Relaxed surfaces of Zr2GaN (P63/mmc)

Miller indices refer to the conventional cell with roughly a = 3.3 Å, c = 14.1 Å. A slab's termination, or an adsorbate's site, needn't be the most stable one. Unless it was free, the lattice is the bulk crystal's, which may come from another functional.

A (10-10) slab (8 Ga, 8 N and 16 Zr atoms), relaxed in r2SCAN:
32
Lattice="3.2627 0 0 0 13.9783 0 0 0 27.2443" pbc="T T F"
Ga 1.631 3.495 7.895
Zr 0 1.206 8.585
Zr 0 5.783 8.585
N 1.631 7.078 9.34
N 1.631 13.89 9.34
Ga 0 3.495 10.326
Zr 0 8.237 10.355
Zr 0 12.731 10.355
Zr 1.631 1.286 11.279
Zr 1.631 5.704 11.279
Ga 1.631 10.484 11.289
N 0 7.016 12.2
N 0 13.952 12.2
Ga 1.631 3.495 13.16
Zr 1.631 8.248 13.185
Zr 1.631 12.72 13.185
Zr 0 1.258 14.059
Zr 0 5.731 14.059
Ga 0 10.484 14.084
N 1.631 0.026 15.044
N 1.631 6.963 15.044
Ga 0 3.495 15.955
Zr 0 8.275 15.965
Zr 0 12.693 15.965
Zr 1.631 1.248 16.889
Zr 1.631 5.742 16.889
Ga 1.631 10.484 16.918
N 0 0.088 17.905
N 0 6.901 17.905
Zr 1.631 8.195 18.659
Zr 1.631 12.772 18.659
Ga 0 10.484 19.349

A (10-10) slab with CO added as an adsorbate (1 C, 16 Ga, 16 N, 1 O and 32 Zr atoms), relaxed in r2SCAN with the first 32 atoms held:
66
Lattice="6.5254 0 0 0 13.9783 0 0 0 27.2443" pbc="T T F"
Ga 1.631 3.495 6.645
Ga 4.894 3.495 6.645
Zr 0 1.206 7.335
Zr 3.263 1.206 7.335
Zr 0 5.783 7.335
Zr 3.263 5.783 7.335
N 1.631 7.078 8.09
N 4.894 7.078 8.09
N 1.631 13.89 8.09
N 4.894 13.89 8.09
Ga 0 3.495 9.076
Ga 3.263 3.495 9.076
Zr 0 8.237 9.105
Zr 3.263 8.237 9.105
Zr 0 12.731 9.105
Zr 3.263 12.731 9.105
Zr 1.631 1.286 10.029
Zr 4.894 1.286 10.029
Zr 1.631 5.704 10.029
Zr 4.894 5.704 10.029
Ga 1.631 10.484 10.039
Ga 4.894 10.484 10.039
N 0 7.016 10.95
N 3.263 7.016 10.95
N 0 13.952 10.95
N 3.263 13.952 10.95
Ga 1.631 3.495 11.91
Ga 4.894 3.495 11.91
Zr 1.631 8.248 11.935
Zr 4.894 8.248 11.935
Zr 1.631 12.72 11.935
Zr 4.894 12.72 11.935
Zr 3.261 1.246 12.814
Zr 6.524 1.258 12.811
Zr 0.002 5.732 12.813
Zr 3.268 5.745 12.817
Ga 3.259 10.483 12.775
Ga 6.523 10.482 12.809
N 1.637 0.028 13.803
N 4.883 0.023 13.802
N 1.649 6.973 13.816
N 4.892 6.978 13.811
Ga 0.001 3.496 14.713
Ga 3.265 3.491 14.684
Zr 0.011 8.243 14.705
Zr 3.276 8.301 14.75
Zr 3.258 12.643 14.75
Zr 6.523 12.702 14.718
Zr 1.628 1.265 15.642
Zr 4.885 1.271 15.63
Zr 1.647 5.728 15.633
Zr 4.892 5.739 15.621
Ga 1.523 10.435 15.708
Ga 5.017 10.459 15.693
N 0.026 6.882 16.547
N 6.521 0.112 16.633
N 3.258 6.894 16.643
N 3.24 0.122 16.652
Zr 1.611 12.784 17.396
Zr 4.872 12.838 17.397
Zr 1.586 8.134 17.59
Zr 4.992 8.158 17.559
Ga 3.291 10.504 17.888
Ga 6.399 10.605 18.152
C 6.418 8.451 19.086
O 0.985 8.241 19.7

A (10-11) slab (16 Ga, 16 N and 32 Zr atoms), relaxed in r2SCAN:
64
Lattice="3.2627 0 0 0 28.522 0 0 0 26.0783" pbc="T T F"
N 0 7.058 7.817
Ga 0 17.374 8.148
Ga 1.631 3.031 8.178
Zr 0 0.685 8.326
Zr 1.631 15.022 8.34
Zr 1.631 7.966 8.652
N 0 13.607 8.825
Zr 0 22.221 8.803
N 1.631 27.792 8.819
Zr 0 5.334 8.964
Zr 1.631 19.588 9.128
Zr 1.631 12.278 9.586
Zr 0 26.469 9.591
Ga 0 9.939 10.121
N 1.631 6.337 10.185
Ga 1.631 24.134 10.164
N 0 20.607 10.309
Ga 0 2.67 10.49
Ga 1.631 16.977 10.496
Zr 1.631 0.296 10.953
Zr 0 14.599 10.991
Zr 0 7.332 11.459
Zr 1.631 21.591 11.513
N 1.631 13.13 11.636
N 0 27.347 11.625
Zr 1.631 4.669 11.787
Zr 0 18.945 11.858
Zr 0 11.726 12.361
Zr 1.631 25.972 12.395
Ga 1.631 9.345 12.756
Ga 0 23.598 12.851
N 0 5.715 12.984
N 1.631 20.008 13.094
Ga 1.631 2.125 13.228
Ga 0 16.377 13.322
Zr 1.631 13.997 13.718
Zr 0 28.273 13.684
Zr 1.631 6.778 14.22
Zr 0 21.054 14.291
N 0 12.593 14.443
N 1.631 26.898 14.453
Zr 0 4.131 14.565
Zr 1.631 18.391 14.619
Zr 1.631 11.123 15.088
Zr 0 25.427 15.125
Ga 0 8.746 15.582
Ga 1.631 23.053 15.588
N 1.631 5.116 15.769
Ga 0 1.589 15.914
N 0 19.386 15.893
Ga 1.631 15.784 15.957
Zr 0 13.444 16.492
Zr 1.631 27.776 16.487
Zr 0 6.135 16.951
Zr 1.631 20.389 17.115
Zr 1.631 3.502 17.275
N 1.631 12.115 17.254
N 0 26.452 17.26
Zr 0 17.757 17.427
Zr 0 10.7 17.738
Zr 1.631 25.037 17.752
Ga 1.631 8.348 17.93
Ga 0 22.692 17.9
N 1.631 18.665 18.262

A (20-21) slab (16 Ga, 16 N and 32 Zr atoms), relaxed in r2SCAN with the first 28 atoms held:
64
Lattice="3.2627 0 0 1.6314 28.099 0 0 0 28.1295" pbc="T T F"
Zr 1.631 19.127 11.717
Ga 1.631 2.814 11.961
N 3.263 13.339 12.079
Ga 1.631 23.864 12.196
Zr 1.631 7.551 12.44
Zr 3.263 0.503 12.675
N 3.263 20.293 12.781
Zr 1.631 11.984 12.888
Zr 3.263 4.936 13.123
Ga 1.631 16.721 13.367
N 3.263 27.247 13.484
Ga 3.263 9.673 13.601
Zr 1.631 21.459 13.846
Zr 3.263 14.41 14.08
N 1.631 6.101 14.187
Zr 1.631 25.892 14.294
Zr 3.263 18.843 14.528
Ga 3.263 2.53 14.773
N 1.631 13.055 14.89
Ga 3.263 23.58 15.007
Zr 3.263 7.267 15.252
Zr 1.631 0.219 15.486
N 1.631 20.009 15.593
Zr 3.263 11.7 15.7
Zr 1.631 4.652 15.934
Ga 3.263 16.437 16.178
N 1.631 26.962 16.295
Ga 1.631 9.389 16.413
Zr 3.263 5.509 7.762
Ga 1.631 17.262 8.124
N 1.631 6.735 8.502
Zr 3.263 14.925 8.594
Zr 3.263 19.462 9.04
N 1.631 13.564 9.214
Ga 3.263 2.972 9.276
Zr 3.263 7.805 9.618
N 1.631 20.672 9.922
Zr 1.631 0.725 9.974
Zr 3.263 12.304 10.099
Zr 1.631 5.208 10.323
Ga 3.263 17.018 10.553
N 1.631 27.46 10.605
Ga 1.631 9.961 10.766
Zr 3.263 21.72 11.051
Zr 1.631 14.72 11.292
N 3.263 6.418 11.378
Zr 3.263 26.207 11.491
Zr 3.263 21.2 16.638
Zr 1.631 14.11 16.87
N 3.263 5.782 17.016
Zr 3.263 25.581 17.09
Zr 1.631 18.59 17.318
Ga 1.631 2.242 17.46
N 3.263 12.857 17.766
Ga 1.631 23.292 17.816
Zr 1.631 6.936 17.937
Zr 1.631 27.976 18.26
Zr 1.631 11.494 18.385
N 3.263 19.646 18.437
Ga 3.263 9.148 18.831
N 3.263 26.744 19.182
Zr 1.631 20.855 19.322
Zr 1.631 25.377 19.781
Ga 3.263 23.042 20.262

A (21-30) slab (20 Ga, 20 N and 40 Zr atoms), relaxed in r2SCAN:
80
Lattice="8.6323 0 0 0 13.9783 0 0 0 26.0358" pbc="T T F"
Ga 2.068 3.495 7.906
Zr 3.747 1.156 8.016
Zr 3.747 5.833 8.016
N 5.415 7.074 8.337
N 5.415 13.894 8.337
Zr 7.202 8.186 8.581
Zr 7.202 12.782 8.581
Ga 7.615 3.495 8.921
Zr 0.687 1.203 8.965
Zr 0.687 5.786 8.965
N 2.515 7.011 9.247
N 2.515 13.956 9.247
Ga 4.464 3.495 9.405
Ga 8.618 10.484 9.467
Zr 4.292 8.276 9.748
Zr 4.292 12.691 9.748
Ga 6.035 10.484 9.797
Zr 6.177 1.259 9.967
Zr 6.177 5.731 9.967
N 8.013 7.017 10.274
N 8.013 13.95 10.274
Ga 1.232 3.495 10.659
Zr 1.263 8.23 10.655
Zr 1.263 12.737 10.655
Zr 3.1 1.328 11.088
Zr 3.1 5.661 11.088
Ga 3.037 10.484 11.186
N 4.936 7.006 11.418
N 4.936 13.961 11.418
Zr 6.821 8.306 11.724
Zr 6.821 12.662 11.724
Ga 6.708 3.495 11.801
Zr 8.625 1.242 12.085
Zr 8.625 5.747 12.085
Ga 0.164 10.484 12.238
N 1.839 0.04 12.501
N 1.839 6.949 12.501
Zr 3.669 8.198 12.872
Zr 3.669 12.77 12.872
Ga 3.807 3.495 12.953
Ga 5.442 10.484 13.082
Zr 5.58 1.209 13.164
Zr 5.58 5.781 13.164
N 7.41 7.029 13.535
N 7.41 13.938 13.535
Ga 0.453 3.495 13.798
Zr 0.624 8.231 13.951
Zr 0.624 12.736 13.951
Ga 2.541 10.484 14.234
Zr 2.428 1.317 14.312
Zr 2.428 5.672 14.312
N 4.313 0.017 14.617
N 4.313 6.972 14.617
Ga 6.212 3.495 14.85
Zr 6.149 8.317 14.948
Zr 6.149 12.651 14.948
Zr 7.986 1.241 15.38
Zr 7.986 5.748 15.38
Ga 8.017 10.484 15.377
N 1.236 0.028 15.762
N 1.236 6.961 15.762
Zr 3.072 8.248 16.069
Zr 3.072 12.72 16.069
Ga 3.214 3.495 16.238
Zr 4.957 1.287 16.288
Zr 4.957 5.702 16.288
Ga 0.631 3.495 16.568
Ga 4.785 10.484 16.631
N 6.734 0.022 16.789
N 6.734 6.967 16.789
Zr 8.562 8.192 17.071
Ga 1.634 10.484 17.114
Zr 8.562 12.776 17.071
Zr 2.047 1.197 17.455
Zr 2.047 5.792 17.455
N 3.834 0.085 17.699
N 3.834 6.905 17.699
Zr 5.502 8.145 18.02
Zr 5.502 12.822 18.02
Ga 7.181 10.484 18.13
